Relaxed surfaces of CdAl2O4 (R-3)

Miller indices refer to the conventional cell with roughly a = 14.2 Å, c = 9.6 Å. A slab's termination, or an adsorbate's site, needn't be the most stable one. Unless it was free, the lattice is the bulk crystal's, which may come from another functional.

A (10-10) slab (36 Al, 18 Cd and 72 O atoms), relaxed in r2SCAN with the first 54 atoms held:
126
Lattice="9.5827 0 0 0 14.2513 0 0 0 26.983" pbc="T T F"
Cd 2.357 9.899 11.163
Al 8.782 10.072 11.189
O 3.982 2.498 11.304
Al 5.587 10.019 11.32
O 8.795 11.824 11.263
O 7.176 2.201 11.394
Al 3.996 4.232 11.549
O 2.406 12.05 11.476
O 0.788 2.427 11.606
O 5.601 11.753 11.565
Al 0.801 4.18 11.68
Cd 7.226 4.352 11.706
O 2.408 4.777 12.113
O 5.28 4.743 12.614
O 5.929 0.029 12.834
O 9.123 4.761 12.767
O 9.123 9.462 12.817
O 2.085 0.17 12.896
Al 7.189 1.26 12.874
O 5.28 9.338 12.908
Cd 4.032 1.152 13.011
Al 0.802 1.348 12.985
O 2.408 8.888 13.129
Al 5.588 12.566 13.12
Al 2.392 12.706 13.1
O 8.796 0.586 13.175
Cd 8.745 12.629 13.282
Cd 7.226 8.747 13.701
O 7.175 6.539 13.808
Al 3.996 8.671 13.883
Al 0.801 8.811 13.863
O 3.981 12.489 13.854
Al 5.587 5.778 13.998
Cd 2.357 5.974 13.972
Al 8.782 5.865 14.109
O 4.303 6.956 14.087
O 0.46 7.097 14.149
O 1.109 12.039 14.075
O 6.848 2.365 14.217
O 6.848 11.915 14.166
O 1.109 2.382 14.369
O 3.981 2.349 14.87
Cd 8.745 2.774 15.277
Al 5.588 2.946 15.303
Al 2.392 2.894 15.434
O 5.601 4.699 15.377
O 0.788 9.624 15.418
O 3.982 9.326 15.508
O 8.795 4.925 15.59
O 2.406 4.628 15.679
O 7.176 9.553 15.72
Al 0.802 11.358 15.663
Al 7.189 11.305 15.794
Cd 4.032 11.478 15.82
Cd 7.865 7.878 7.434
O 0.346 8.763 7.448
O 6.728 9.511 7.486
O 3.457 9.496 7.632
Cd 0.941 10.66 8.027
O 9.172 6.362 8.319
O 5.196 7.124 8.396
Al 3.824 8.156 8.639
Al 4.078 10.772 8.6
Al 7.072 10.647 8.691
O 5.586 11.62 8.734
O 8.539 11.643 8.663
O 2.635 2.686 8.829
Al 0.715 7.781 8.828
O 2.651 11.785 8.826
O 8.4 2.964 8.923
Cd 2.393 4.88 8.96
O 2.375 7.181 9.012
O 5.584 1.736 9.065
Al 8.697 4.772 9.068
Al 5.598 5.803 9.32
Cd 0.758 1.788 9.483
Al 3.949 1.812 9.667
Al 7.206 1.788 9.667
O 7.149 5.293 9.729
O 0.783 13.779 9.705
O 7.673 0.03 9.763
Al 8.822 12.946 9.84
Cd 5.613 13.469 9.936
O 3.575 0.069 9.964
O 4.326 4.944 9.992
Al 2.356 13.072 10.014
O 0.516 4.746 10.079
O 4.292 9.493 10.093
O 0.448 9.126 10.19
O 7.155 9.758 10.47
O 8.816 11.619 16.513
O 5.94 12.251 16.793
O 5.873 2.379 16.904
O 2.096 11.884 16.89
O 2.062 2.181 16.991
O 2.813 7.057 17.019
Cd 0.776 7.908 17.047
Al 4.033 8.305 16.969
Al 7.149 8.431 17.143
O 8.298 7.095 17.22
O 8.822 1.833 17.254
Al 2.439 5.314 17.316
Al 8.766 5.338 17.316
O 5.606 7.598 17.278
Cd 5.63 5.338 17.5
Al 0.791 1.323 17.663
Al 7.274 2.354 17.915
O 0.805 5.389 17.918
Cd 3.996 2.246 18.023
O 4.014 14.196 17.971
O 7.571 4.162 18.06
O 3.753 4.439 18.154
O 3.737 9.592 18.157
O 0.802 9.757 18.249
Al 5.674 13.596 18.155
O 7.432 9.734 18.32
Al 8.899 10.729 18.292
Al 2.565 13.221 18.344
Al 2.31 10.605 18.383
O 1.193 0.002 18.587
O 6.799 0.764 18.664
Cd 5.448 10.717 18.956
O 2.932 11.881 19.351
O 9.244 11.866 19.497
O 6.043 12.614 19.535
Cd 8.106 13.499 19.549
